Relaxed point defects in HgCdTe2 (P-4m2)

Each is one defect in a periodic cell, named by the atoms that it adds and removes. Nearby atoms may have rearranged, and its site needn't be the most stable one. Unless it was free, the lattice is the bulk crystal's, which may come from another functional.

One Te vacancy (Cd12Hg12Te23, charge +2), relaxed in r2SCAN+rVV10:
47
Lattice="-4.6147 -9.2294 -6.5109 4.6147 -9.2294 6.5109 -9.2294 4.6147 6.5109" pbc="T T T"
Cd -7.46 -6.924 -2.893
Te -2.385 -13.854 -1.67
Te -6.883 -9.281 -1.613
Te -2.33 -9.305 -1.602
Te -6.891 -4.563 -1.605
Te -2.32 -4.54 -1.601
Hg -4.668 -13.762 0.009
Hg 0.007 -9.232 0.022
Hg -4.611 -9.176 0.065
Hg -9.194 -4.68 0.058
Hg -4.603 -4.673 0.055
Te -4.646 -11.509 1.643
Te -9.185 -6.98 1.63
Te 0.009 -6.93 1.633
Te -9.196 -2.296 1.574
Te -4.63 -2.346 1.641
Te -0.024 -11.531 1.689
Te -4.581 -6.92 1.685
Te -0.011 -2.323 1.676
Cd -6.973 -11.536 3.217
Cd -2.373 -11.52 3.249
Cd -11.493 -6.933 3.194
Cd -2.355 -2.327 3.245
Cd -6.896 -6.917 3.266
Cd -2.262 -6.92 3.276
Cd -6.923 -2.303 3.258
Cd -10.993 -2.308 3.654
Te 2.228 -9.218 4.843
Te -6.842 -13.832 4.853
Te -6.854 -9.251 4.866
Te -2.314 -9.233 4.87
Te -6.952 -4.614 4.87
Te -2.312 -4.612 4.865
Te -6.933 0.014 4.861
Hg -9.238 -8.687 6.104
Hg -9.233 4.062 6.089
Hg -0.054 -9.324 6.527
Hg -4.572 -9.145 6.545
Hg -4.634 -4.61 6.451
Hg -9.207 -0.017 6.534
Hg -4.632 -0.039 6.477
Te -0.015 -6.926 8.041
Te -4.592 -6.871 8.141
Te -4.616 -2.325 8.106
Cd -6.889 -6.91 9.713
Cd -2.276 -6.925 9.731
Cd -6.886 -2.308 9.711

One Te vacancy (Cd12Hg12Te23, charge -2), relaxed in r2SCAN+rVV10:
47
Lattice="-4.6147 -9.2294 -6.5109 4.6147 -9.2294 6.5109 -9.2294 4.6147 6.5109" pbc="T T T"
Cd -7.112 -7.036 -3.358
Cd -2.389 -11.696 -3.265
Te -2.335 -9.189 -1.777
Te -6.866 -4.687 -1.806
Te -6.982 -9.297 -1.662
Te -2.26 -4.532 -1.659
Te -1.999 -13.841 -1.496
Hg -9.312 -4.721 -0.3
Hg -4.618 -9.232 -0.075
Hg -0.051 -9.31 -0.01
Hg -4.603 -4.627 -0.05
Hg 0.031 -4.448 0.069
Hg -0.907 -17.392 1.151
Te 0.008 -11.736 1.422
Te -9.065 -2.392 1.478
Te -4.56 -2.266 1.538
Te 0.06 -2.05 1.519
Te -4.632 -11.563 1.553
Te -9.253 -6.895 1.599
Te -4.645 -6.936 1.604
Te 0.035 -6.901 1.563
Cd -2.236 -11.538 3.083
Cd -2.202 -2.372 3.142
Cd 2.16 -11.39 3.195
Cd -2.281 -6.949 3.177
Cd -6.837 -2.287 3.212
Cd -11.295 -2.216 3.202
Cd -6.876 -11.589 3.29
Cd -6.96 -7.008 3.261
Cd 2.268 -6.846 3.328
Te -2.317 -9.273 4.793
Te -6.936 -4.623 4.823
Te -2.322 -4.643 4.825
Te -6.924 0.039 4.83
Te -7.114 -9.279 4.908
Te 2.518 -9.177 4.912
Te -7.207 -13.778 5.037
Hg 0.096 -9.17 6.305
Hg 0.146 -4.602 6.269
Hg -4.719 -9.27 6.354
Hg -4.642 -4.667 6.511
Hg -4.659 -0.033 6.56
Hg -8.258 -10.264 7.711
Te -0.18 -6.877 8.042
Te -4.675 -6.994 8.126
Te -4.627 -2.355 8.156
Cd -2.397 -6.756 9.819

One Te vacancy (Cd12Hg12Te23, charge -1, atomic moments summing to 0.6 μB), relaxed in r2SCAN+rVV10:
47
Lattice="-4.6147 -9.2294 -6.5109 4.6147 -9.2294 6.5109 -9.2294 4.6147 6.5109" pbc="T T T"
Hg -5.348 -8.244 -5.429
Cd -7.067 -7.065 -3.381
Cd -2.388 -11.656 -3.275
Te -2.323 -9.178 -1.762
Te -6.886 -4.714 -1.804
Te -6.937 -9.305 -1.679
Te -2.317 -4.525 -1.664
Te -1.999 -13.81 -1.504
Hg -9.332 -4.728 -0.3
Hg -4.464 -13.813 -0.243
Hg -0.022 -9.288 -0.024
Hg -4.596 -9.23 -0.049
Hg -4.655 -4.636 -0.028
Te 0.033 -11.725 1.464
Te -9.133 -2.376 1.468
Te 0.025 -2.07 1.512
Te -4.635 -11.565 1.568
Te -9.25 -6.898 1.6
Te -4.66 -6.944 1.63
Te 0.037 -6.897 1.577
Te -4.597 -2.276 1.551
Cd -2.245 -11.568 3.094
Cd -2.234 -2.393 3.148
Cd 2.221 -11.385 3.2
Cd -2.285 -6.942 3.184
Cd -6.889 -2.298 3.208
Cd -11.339 -2.196 3.194
Cd -6.874 -11.589 3.31
Cd -6.979 -7.002 3.281
Cd 2.29 -6.825 3.332
Te -2.309 -9.283 4.781
Te -6.922 -4.626 4.838
Te -2.321 -4.648 4.839
Te -6.916 0.036 4.822
Te 2.516 -9.154 4.949
Te -7.229 -13.787 5.043
Te -7.124 -9.292 4.958
Hg -4.69 -9.244 6.337
Hg 0.077 -9.194 6.312
Hg -4.629 -4.645 6.532
Hg -4.637 -0.019 6.539
Hg -9.207 0.132 6.52
Hg -8.43 -10.225 7.622
Te -0.123 -6.888 8.023
Te -4.638 -6.983 8.127
Te -4.609 -2.329 8.155
Cd -2.353 -6.755 9.819

One interstitial Te atom (Cd12Hg12Te25, charge -2), relaxed in r2SCAN+rVV10:
49
Lattice="-4.6147 -9.2294 -6.5109 4.6147 -9.2294 6.5109 -9.2294 4.6147 6.5109" pbc="T T T"
Cd -7.12 -6.802 -3.134
Te -2.334 -13.68 -1.665
Te -6.816 -9.247 -1.713
Te -2.376 -4.712 -1.554
Te -2.109 -9.146 -1.55
Te -7.006 -4.54 -1.478
Hg -9.43 -4.658 -0.163
Hg -4.464 -9.136 -0.123
Hg -4.589 -13.836 0.033
Hg -0.048 -13.704 -0.025
Hg -9.041 -9.159 -0.028
Hg -0.028 -4.734 0.02
Hg -4.655 -4.64 0.12
Hg 0.035 -9.243 0.181
Te -11.698 -4.522 1.382
Te -4.53 -11.447 1.543
Te -0.356 -15.832 1.688
Te -8.978 -7.05 1.728
Te -4.537 -6.958 1.714
Te -0.27 -2.553 1.665
Te -4.644 -2.319 1.719
Te 0.053 -11.528 1.759
Te 0.109 -6.938 1.754
Te -9.021 -2.16 1.801
Cd -6.906 -11.447 3.031
Cd -11.572 -6.846 3.068
Cd -11.647 -2.204 3.074
Cd -2.319 -11.569 3.263
Cd -2.221 -6.866 3.299
Cd 2.342 -11.658 3.373
Cd -6.787 -7.006 3.404
Cd -2.395 -2.49 3.378
Cd -6.842 -2.183 3.462
Te -6.891 -13.925 4.194
Te -2.208 -9.234 4.845
Te 2.346 -9.223 4.81
Te -6.906 -9.356 4.927
Te -6.938 -4.617 4.92
Te -6.866 0.125 5.014
Te -2.394 -4.699 5.076
Hg -4.522 -9.409 6.43
Hg 0.097 -9.324 6.517
Hg -4.753 -4.68 6.678
Te -4.782 -7.086 8.059
Te -0.02 -6.997 8.062
Te -4.663 -2.263 8.067
Cd -2.413 -7.151 9.499
Cd -6.815 -2.175 9.849
Hg -4.594 -4.613 12.78

One interstitial Hg atom (Cd12Hg13Te24, charge +2), relaxed in r2SCAN+rVV10:
49
Lattice="-4.6147 -9.2294 -6.5109 4.6147 -9.2294 6.5109 -9.2294 4.6147 6.5109" pbc="T T T"
Cd -6.967 -6.883 -3.251
Hg -4.616 -9.225 -3.237
Te -2.364 -13.874 -1.648
Te -7.016 -9.228 -1.553
Te -6.902 -4.605 -1.634
Te -2.385 -4.596 -1.635
Te -2.21 -9.229 -1.55
Hg -9.201 -4.577 -0.037
Hg -4.617 -9.236 0.128
Hg -4.659 -4.579 0.054
Te -0.009 -16.084 1.555
Te -4.614 -11.576 1.632
Te -9.197 -6.863 1.645
Te -4.619 -6.894 1.637
Te 0.015 -2.375 1.561
Te -9.216 -2.321 1.642
Te -4.614 -2.275 1.632
Te -0.015 -11.571 1.694
Te -0.004 -6.89 1.696
Cd -6.914 -11.533 3.243
Cd -11.505 -2.268 3.246
Cd -6.91 -2.292 3.243
Cd -2.351 -11.528 3.28
Cd -11.483 -6.959 3.262
Cd -6.904 -6.984 3.268
Cd -2.349 -6.927 3.277
Cd -2.339 -2.342 3.25
Te -6.922 -4.625 4.819
Te -6.891 0.046 4.822
Te -6.885 -13.826 4.87
Te -6.85 -9.262 4.892
Te -2.327 -9.228 4.873
Te 2.259 -9.241 4.853
Te -2.285 -4.618 4.868
Hg -9.226 -8.953 6.267
Hg -9.24 -0.291 6.259
Hg -4.617 -4.67 6.417
Hg -0.038 -9.229 6.484
Hg -0.031 -4.656 6.542
Hg -4.564 -9.231 6.576
Hg -8.935 -4.615 6.729
Hg -4.892 -0.01 6.769
Te 0 -6.953 8.135
Te -4.607 -6.901 8.131
Te -4.587 -2.393 8.127
Cd -2.306 -6.853 9.725
Cd -6.881 -6.925 9.751
Cd -6.865 -2.328 9.754
Hg -4.628 -4.62 12.86

One interstitial Hg atom (Cd12Hg13Te24, charge +1, atomic moments summing to 0.6 μB), relaxed in r2SCAN+rVV10:
49
Lattice="-4.6147 -9.2294 -6.5109 4.6147 -9.2294 6.5109 -9.2294 4.6147 6.5109" pbc="T T T"
Cd -2.312 -11.509 -3.252
Hg -4.624 -9.229 -3.252
Cd -6.932 -6.92 -3.249
Te -2.348 -13.823 -1.658
Te -2.377 -4.643 -1.665
Te -6.909 -4.616 -1.642
Te -7.08 -9.23 -1.506
Te -2.153 -9.218 -1.501
Hg -9.207 -4.595 -0.027
Hg -4.641 -4.586 0.026
Hg -4.617 -9.236 0.066
Te -0.016 -16.018 1.503
Te 0.002 -2.447 1.508
Te -4.613 -11.563 1.63
Te -4.61 -6.901 1.626
Te -9.226 -2.322 1.64
Te -4.601 -2.287 1.631
Te 0.004 -11.565 1.683
Te -9.236 -6.865 1.66
Te 0.009 -6.892 1.693
Cd -6.914 -11.533 3.247
Cd -6.91 -6.94 3.241
Cd -11.544 -2.323 3.227
Cd -6.907 -2.307 3.239
Cd -2.331 -11.534 3.265
Cd -2.331 -6.922 3.27
Cd -2.306 -2.309 3.25
Te -6.898 -4.619 4.845
Te -6.907 0.015 4.826
Te -6.898 -13.833 4.872
Te -6.857 -9.23 4.856
Te -2.327 -9.23 4.873
Te 2.27 -9.247 4.868
Te -2.277 -4.606 4.867
Hg -9.215 -9.032 6.327
Hg -9.252 -0.206 6.324
Hg -4.599 -4.651 6.446
Hg -0.034 -9.231 6.492
Hg -0.003 -4.65 6.53
Hg -4.589 -9.233 6.559
Hg -9.006 -4.61 6.688
Hg -4.824 -0.015 6.713
Te -4.603 -6.908 8.14
Te 0.012 -6.946 8.142
Te -4.613 -2.386 8.165
Cd -2.298 -6.883 9.744
Cd -6.888 -6.941 9.767
Cd -6.892 -2.313 9.792
Hg -4.626 -4.622 12.924

One interstitial Cd atom (Cd13Hg12Te24, charge +2), relaxed in r2SCAN+rVV10:
49
Lattice="-4.6147 -9.2294 -6.5109 4.6147 -9.2294 6.5109 -9.2294 4.6147 6.5109" pbc="T T T"
Cd -4.586 -9.236 -3.295
Cd -6.952 -6.863 -3.268
Te -2.351 -13.872 -1.664
Te -2.356 -4.586 -1.654
Te -6.965 -9.223 -1.603
Te -2.2 -9.227 -1.612
Te -6.878 -4.597 -1.641
Hg -9.179 -4.584 -0.048
Hg -4.624 -4.603 0.043
Hg -4.576 -9.24 0.07
Te 0.027 -2.381 1.548
Te 0.004 -16.087 1.553
Te -4.597 -11.557 1.62
Te -9.164 -6.874 1.622
Te -4.59 -6.918 1.62
Te -9.19 -2.322 1.628
Te -4.598 -2.287 1.614
Te -0.005 -11.578 1.678
Te 0.013 -6.902 1.673
Cd -6.891 -11.533 3.24
Cd -11.46 -6.975 3.218
Cd -2.327 -2.351 3.233
Cd -6.888 -2.294 3.231
Cd -11.485 -2.247 3.218
Cd -2.34 -11.52 3.276
Cd -6.875 -6.984 3.256
Cd -2.327 -6.926 3.269
Te 2.284 -9.229 4.834
Te -6.894 -4.626 4.81
Te -6.85 0.046 4.802
Te -6.873 -13.821 4.869
Te -6.817 -9.26 4.883
Te -2.296 -9.223 4.868
Te -2.259 -4.619 4.858
Hg -9.206 -8.941 6.228
Hg -9.205 -0.331 6.215
Hg -4.59 -4.667 6.412
Hg 0 -9.236 6.476
Hg -0.01 -4.644 6.546
Hg -4.533 -9.229 6.573
Hg -8.914 -4.632 6.709
Hg -4.834 -0.019 6.732
Te 0.013 -6.951 8.125
Te -4.586 -6.9 8.122
Te -4.558 -2.392 8.115
Cd -6.867 -6.913 9.729
Cd -2.288 -6.843 9.721
Cd -6.845 -2.317 9.728
Hg -4.617 -4.624 12.867

Te in place of one Cd atom (Cd11Hg12Te25, charge +1, atomic moments summing to 0.6 μB), relaxed in r2SCAN+rVV10:
48
Lattice="-4.6147 -9.2294 -6.5109 4.6147 -9.2294 6.5109 -9.2294 4.6147 6.5109" pbc="T T T"
Cd -6.889 -6.908 -3.296
Te -6.969 -9.215 -1.675
Te -6.964 -4.603 -1.669
Te -2.322 -13.87 -1.626
Te -2.35 -9.456 -1.513
Te -2.387 -4.374 -1.503
Hg -9.309 -4.796 -0.111
Hg -0.041 -18.391 0.013
Hg -0.033 -13.915 0.015
Hg -4.777 -9.24 0.044
Hg 0.009 -4.571 0.024
Hg -4.796 -4.62 0.088
Te -9.059 -2.327 1.425
Te -4.619 -11.559 1.623
Te -0.022 -11.589 1.646
Te -9.207 -6.964 1.637
Te -4.603 -6.936 1.645
Te -0.014 -6.924 1.582
Te -4.582 -2.277 1.629
Te -0.001 -2.261 1.626
Te 0.098 -16.152 1.703
Cd -6.918 -11.532 3.231
Cd -11.539 -7.023 3.182
Cd -2.276 -6.908 3.247
Cd 2.276 -6.912 3.224
Cd -2.33 -11.504 3.251
Cd -6.906 -6.909 3.264
Cd -6.87 -2.292 3.255
Cd -2.282 -2.318 3.26
Te -10.965 -2.295 3.626
Te -6.992 -13.839 4.845
Te -6.978 -9.231 4.853
Te -2.312 -9.21 4.867
Te 2.289 -9.188 4.877
Te -6.939 -4.602 4.866
Te -2.323 -4.615 4.869
Te -6.949 0.003 4.873
Hg -4.668 -9.092 6.405
Hg -0.017 -9.202 6.503
Hg -4.629 -4.593 6.492
Hg -0.027 -4.636 6.491
Hg -4.636 -0.042 6.497
Hg -9.192 -4.676 6.553
Te -4.602 -6.898 8.138
Te 0.007 -6.914 8.149
Te -4.627 -2.314 8.147
Cd -6.926 -6.815 9.697
Cd -2.298 -6.93 9.762

Hg in place of one Te atom (Cd12Hg13Te23, charge -2), relaxed in r2SCAN+rVV10:
48
Lattice="-4.6147 -9.2294 -6.5109 4.6147 -9.2294 6.5109 -9.2294 4.6147 6.5109" pbc="T T T"
Cd -7.405 -7.103 -3.293
Cd -2.356 -11.69 -3.185
Hg -4.565 -6.834 -3.108
Te -7.018 -4.638 -1.801
Te -2.157 -9.242 -1.668
Te -7.065 -9.351 -1.593
Te -2.14 -4.455 -1.589
Te -1.971 -13.89 -1.494
Hg -4.45 -13.812 -0.274
Hg -4.586 -9.175 -0.177
Hg -9.413 -4.674 -0.221
Hg -4.637 -4.597 -0.208
Hg 0.085 -9.435 0.122
Hg 0.118 -4.396 0.173
Hg -1.26 -17.505 1.036
Te 0.036 -11.91 1.386
Te -9.057 -2.279 1.43
Te -4.599 -11.526 1.467
Te -4.58 -6.869 1.497
Te 0.073 -6.917 1.528
Te -4.566 -2.263 1.488
Te -9.27 -6.857 1.612
Te 0.11 -1.989 1.579
Cd -2.211 -11.541 3.004
Cd 2.164 -11.466 3.121
Cd -6.88 -6.89 3.14
Cd -2.251 -6.925 3.124
Cd -2.221 -2.339 3.106
Cd -6.813 -11.53 3.22
Cd -6.825 -2.228 3.182
Cd 2.267 -6.854 3.313
Cd -11.01 -2.188 3.383
Te -2.328 -9.27 4.706
Te -7.054 -9.167 4.753
Te 2.441 -9.231 4.812
Te -6.922 -4.568 4.788
Te -2.295 -4.629 4.771
Te -6.917 0.078 4.828
Te -7.22 -13.724 4.959
Hg -4.72 -9.152 6.266
Hg 0.042 -9.185 6.259
Hg -4.615 -4.614 6.434
Hg -4.715 -0.03 6.644
Hg -8.264 -10.955 7.027
Te -0.308 -6.874 7.961
Te -4.679 -6.937 8.065
Te -4.622 -2.373 8.169
Cd -2.454 -6.737 9.814

Hg in place of one Te atom (Cd12Hg13Te23, charge -1, atomic moments summing to 0.5 μB), loosely relaxed in r2SCAN+rVV10:
48
Lattice="-4.6147 -9.2294 -6.5109 4.6147 -9.2294 6.5109 -9.2294 4.6147 6.5109" pbc="T T T"
Hg -4.386 -6.313 -3.924
Cd -2.367 -11.484 -3.329
Cd -7.029 -7.094 -3.27
Te -2.324 -13.824 -1.754
Te -6.961 -4.666 -1.705
Te -6.961 -9.334 -1.598
Te -2.265 -9.244 -1.586
Te -2.193 -4.452 -1.493
Hg -9.351 -4.661 -0.173
Hg -4.649 -4.632 -0.059
Hg -4.629 -9.243 -0.01
Hg 0.032 -9.428 0.113
Hg -9.248 -9.277 0.1
Hg -0.554 -17.519 0.422
Te 0 -11.93 1.393
Te -0.024 -6.902 1.49
Te -0.005 -1.884 1.549
Te -4.577 -11.593 1.578
Te -9.231 -6.892 1.62
Te -4.614 -6.924 1.606
Te -9.166 -2.339 1.576
Te -4.604 -2.305 1.606
Cd -2.185 -11.596 3.118
Cd -2.263 -6.973 3.195
Cd 2.194 -6.951 3.202
Cd -6.921 -6.892 3.234
Cd -2.242 -2.36 3.18
Cd -6.829 -11.635 3.263
Cd -6.887 -2.272 3.263
Cd -11.075 -2.214 3.593
Te 2.31 -9.293 4.739
Te -2.317 -9.307 4.784
Te -6.871 -9.243 4.785
Te -2.31 -4.657 4.818
Te -6.932 -4.601 4.883
Te -6.897 0.044 4.893
Te -7.172 -13.808 5.008
Hg -9.195 -10.231 6.188
Hg 0.033 -9.278 6.359
Hg 0.029 -4.664 6.428
Hg -4.611 -9.225 6.47
Hg -4.604 -4.632 6.501
Hg -9.117 0.287 6.665
Te -0.047 -6.973 8.08
Te -4.589 -6.948 8.141
Te -4.608 -2.367 8.198
Cd -7.033 -6.969 9.604
Cd -2.296 -6.809 9.834

Cd in place of one Te atom (Cd13Hg12Te23, charge +2), loosely relaxed in r2SCAN+rVV10:
48
Lattice="-4.6147 -9.2294 -6.5109 4.6147 -9.2294 6.5109 -9.2294 4.6147 6.5109" pbc="T T T"
Cd -7.137 -6.93 -3.155
Te -2.392 -13.847 -1.686
Te -6.882 -9.245 -1.659
Te -6.904 -4.615 -1.651
Te -2.365 -9.288 -1.611
Te -2.359 -4.559 -1.606
Hg -0.011 -9.264 0.019
Hg -9.185 -4.728 0.033
Hg 0.003 -4.589 0.018
Hg -4.661 -9.173 0.062
Hg -4.657 -4.664 0.053
Cd -0.63 -16.134 1.065
Te -9.242 -2.324 1.549
Te -4.642 -11.519 1.625
Te -9.187 -7.002 1.626
Te -0.014 -6.924 1.593
Te -4.639 -2.331 1.634
Te -0.052 -11.571 1.687
Te -4.603 -6.919 1.684
Te -0.023 -2.265 1.658
Cd -6.96 -11.529 3.198
Cd -11.496 -6.897 3.184
Cd -6.952 -2.298 3.232
Cd -2.392 -11.524 3.277
Cd -6.914 -6.929 3.285
Cd -2.269 -6.919 3.263
Cd -2.357 -2.326 3.251
Cd -11.111 -2.31 3.574
Te 2.21 -9.211 4.82
Te -6.886 -13.777 4.908
Te -6.894 -9.271 4.896
Te -2.338 -9.225 4.875
Te -6.976 -4.61 4.868
Te -2.314 -4.614 4.861
Te -6.949 0.011 4.864
Hg -9.255 -8.902 6.256
Hg -4.643 -4.602 6.431
Hg -4.62 -0.038 6.438
Hg -0.075 -9.294 6.529
Hg -0.057 -4.571 6.528
Hg -4.591 -9.155 6.553
Te -4.599 -6.868 8.135
Te -0.068 -6.924 8.095
Te -4.61 -2.317 8.082
Cd -6.898 -6.939 9.699
Cd -6.908 -2.297 9.669
Cd -2.341 -6.884 9.812
Hg -4.656 -4.895 12.771

Cd in place of one Te atom (Cd13Hg12Te23, charge -2), relaxed in r2SCAN+rVV10:
48
Lattice="-4.6147 -9.2294 -6.5109 4.6147 -9.2294 6.5109 -9.2294 4.6147 6.5109" pbc="T T T"
Hg -3.838 -8.627 -5.041
Cd -7.029 -6.974 -3.474
Cd -2.41 -11.624 -3.27
Te -6.932 -4.691 -1.777
Te -2.336 -4.648 -1.753
Te -6.949 -9.217 -1.748
Te -2.305 -9.21 -1.698
Te -2.107 -13.876 -1.525
Hg -9.337 -4.681 -0.254
Hg -4.625 -9.245 -0.082
Hg -0.079 -4.667 -0.051
Hg -4.62 -4.633 -0.092
Hg -0.044 -9.311 -0.012
Cd -1.291 -15.948 0.534
Te -4.668 -11.574 1.544
Te -9.06 -2.352 1.469
Te -0.016 -2.359 1.53
Te -4.571 -2.282 1.514
Te -0.089 -11.554 1.617
Te -0.002 -6.958 1.608
Te -9.291 -6.897 1.586
Te -4.635 -6.925 1.57
Cd -11.421 -2.327 3.011
Cd -6.926 -11.56 3.238
Cd -2.377 -11.501 3.208
Cd -6.95 -6.946 3.19
Cd -2.316 -6.922 3.205
Cd -2.27 -2.363 3.171
Cd -6.833 -2.285 3.195
Cd 2.115 -11.352 3.336
Cd 2.253 -6.913 3.288
Te -7.111 -9.218 4.807
Te -6.959 -4.606 4.812
Te -6.961 0.021 4.82
Te -2.339 -9.21 4.857
Te -2.379 -4.63 4.857
Te -7.203 -13.759 4.986
Te 2.555 -9.123 5.05
Hg -4.77 -9.258 6.337
Hg 0.055 -4.68 6.346
Hg 0.086 -9.137 6.364
Hg -4.696 -4.679 6.532
Hg -4.643 0.008 6.473
Hg -8.148 -9.778 7.729
Te -4.818 -6.99 8.144
Te -0.303 -6.904 8.135
Te -4.657 -2.314 8.106
Cd -2.559 -6.788 9.833

Cd in place of one Te atom (Cd13Hg12Te23, charge -4), relaxed in r2SCAN+rVV10:
48
Lattice="-4.6147 -9.2294 -6.5109 4.6147 -9.2294 6.5109 -9.2294 4.6147 6.5109" pbc="T T T"
Cd -4.957 -8.622 -4.7
Cd -2.807 -6.926 -3.815
Cd -6.946 -7.047 -3.515
Cd -2.285 -11.631 -3.06
Te -2.323 -4.727 -1.878
Te -2.219 -9.051 -1.777
Te -7.024 -4.698 -1.687
Te -7.014 -9.248 -1.61
Te -1.998 -13.864 -1.409
Hg -4.528 -9.257 -0.185
Hg -4.592 -4.594 -0.209
Hg -0.149 -4.491 -0.129
Hg -9.307 -4.55 -0.022
Hg -9.234 -9.302 0.133
Hg -0.119 -9.088 0.086
Te -4.547 -11.546 1.537
Te 0.112 -11.489 1.485
Te -4.564 -6.907 1.518
Te -4.535 -2.316 1.539
Te 0.165 -2.245 1.633
Te -9.251 -6.895 1.67
Te 0.107 -6.759 1.717
Te -9.258 -2.27 1.68
Hg -0.484 -14.45 1.884
Cd -2.17 -11.591 3.139
Cd -6.851 -6.915 3.19
Cd -2.278 -6.942 3.194
Cd -6.853 -2.292 3.18
Cd -2.189 -2.325 3.193
Cd -6.794 -11.561 3.265
Cd 2.207 -11.377 3.334
Cd 2.318 -6.937 3.479
Te -2.283 -9.276 4.816
Te -6.993 -9.183 4.823
Te -6.951 -4.586 4.837
Te -7.001 -13.894 4.884
Te -2.327 -4.63 4.86
Te -6.899 -0.024 4.888
Te 2.622 -9.241 5.101
Hg -8.724 -11.507 6.205
Hg 0.133 -9.21 6.334
Hg 0.123 -4.646 6.329
Hg -4.679 -9.305 6.391
Hg -4.677 -4.669 6.518
Te -0.146 -6.94 8.05
Te -4.688 -6.995 8.137
Te -4.625 -2.406 8.25
Cd -2.368 -6.927 9.765

Cd in place of one Te atom (Cd13Hg12Te23, charge +1, atomic moments summing to 0.5 μB), loosely relaxed in r2SCAN+rVV10:
48
Lattice="-4.6147 -9.2294 -6.5109 4.6147 -9.2294 6.5109 -9.2294 4.6147 6.5109" pbc="T T T"
Cd -6.94 -7.069 -3.152
Te -2.261 -13.776 -1.651
Te -6.95 -4.647 -1.706
Te -2.401 -4.472 -1.658
Te -2.434 -9.203 -1.643
Te -7.015 -9.328 -1.539
Hg -0.087 -9.295 0.014
Hg -9.204 -4.681 0.009
Hg -4.718 -4.628 -0.01
Hg -0.068 -4.569 0.002
Hg -4.72 -9.221 0.084
Te -0.023 -11.675 1.502
Te -9.287 -2.273 1.523
Cd -0.143 -16.334 1.591
Te -4.599 -11.567 1.617
Te -9.244 -6.955 1.61
Te -4.605 -6.892 1.627
Te -0.044 -6.913 1.57
Te -4.671 -2.33 1.645
Te -0.043 -2.233 1.651
Cd -6.92 -11.459 3.181
Cd -2.268 -11.542 3.201
Cd -11.529 -6.871 3.22
Cd -6.93 -6.795 3.205
Cd 2.256 -6.811 3.208
Cd -6.999 -2.25 3.235
Cd -2.297 -6.944 3.252
Cd -2.371 -2.334 3.266
Cd -11.258 -2.23 3.474
Te -6.845 -9.137 4.747
Te 2.164 -9.152 4.839
Te -6.907 -13.733 4.883
Te -2.278 -9.263 4.858
Te -2.316 -4.645 4.867
Te -7.006 -4.548 4.877
Te -6.995 0.063 4.862
Hg -4.61 -9.13 6.439
Hg -4.659 -4.629 6.441
Hg 0.03 -4.598 6.428
Hg -9.058 -9.569 6.472
Hg -4.745 -0.088 6.549
Hg -0.09 -9.211 6.627
Te -4.599 -6.895 8.142
Te 0.03 -6.859 8.157
Te -4.651 -2.374 8.153
Cd -6.98 -6.823 9.638
Cd -2.291 -6.842 9.771
Hg -4.692 -4.896 12.702

Cd in place of one Te atom (Cd13Hg12Te23, charge -1, atomic moments summing to 0.7 μB), relaxed in r2SCAN+rVV10:
48
Lattice="-4.6147 -9.2294 -6.5109 4.6147 -9.2294 6.5109 -9.2294 4.6147 6.5109" pbc="T T T"
Hg -3.947 -8.583 -5.201
Cd -7.069 -6.974 -3.447
Cd -2.329 -11.621 -3.242
Te -6.919 -4.691 -1.774
Te -6.947 -9.212 -1.739
Te -2.347 -9.194 -1.72
Te -2.345 -4.635 -1.73
Te -2.142 -13.905 -1.525
Hg -9.304 -4.66 -0.223
Hg -4.633 -4.632 -0.053
Hg -4.649 -9.25 -0.048
Cd -1.429 -15.972 0.486
Te -9.071 -2.358 1.514
Te -4.559 -2.271 1.515
Te -4.676 -11.576 1.564
Te -0.056 -11.592 1.551
Te -9.259 -6.906 1.594
Te -4.674 -6.938 1.596
Te -0.026 -6.925 1.586
Te 0.049 -2.279 1.563
Cd -11.474 -2.316 3.014
Cd -2.345 -11.542 3.173
Cd -2.343 -6.921 3.194
Cd -6.816 -2.295 3.198
Cd -2.255 -2.327 3.166
Cd -6.926 -11.556 3.288
Cd 2.149 -11.383 3.299
Cd -6.971 -6.97 3.251
Cd 2.24 -6.933 3.258
Te -2.325 -9.234 4.812
Te -6.93 -4.609 4.826
Te -2.379 -4.614 4.824
Te -6.927 0.019 4.829
Te -7.095 -9.247 4.904
Te -7.18 -13.773 5.021
Te 2.53 -9.148 5.01
Hg 0.067 -9.148 6.343
Hg -4.696 -9.281 6.357
Hg 0.013 -4.658 6.353
Hg -9.262 -4.646 6.44
Hg -9.276 -0.011 6.414
Hg -4.658 -4.657 6.544
Hg -4.622 -0.008 6.497
Hg -8.193 -9.793 7.73
Te -4.775 -6.99 8.132
Te -0.303 -6.905 8.123
Te -4.639 -2.315 8.133
Cd -2.55 -6.805 9.849
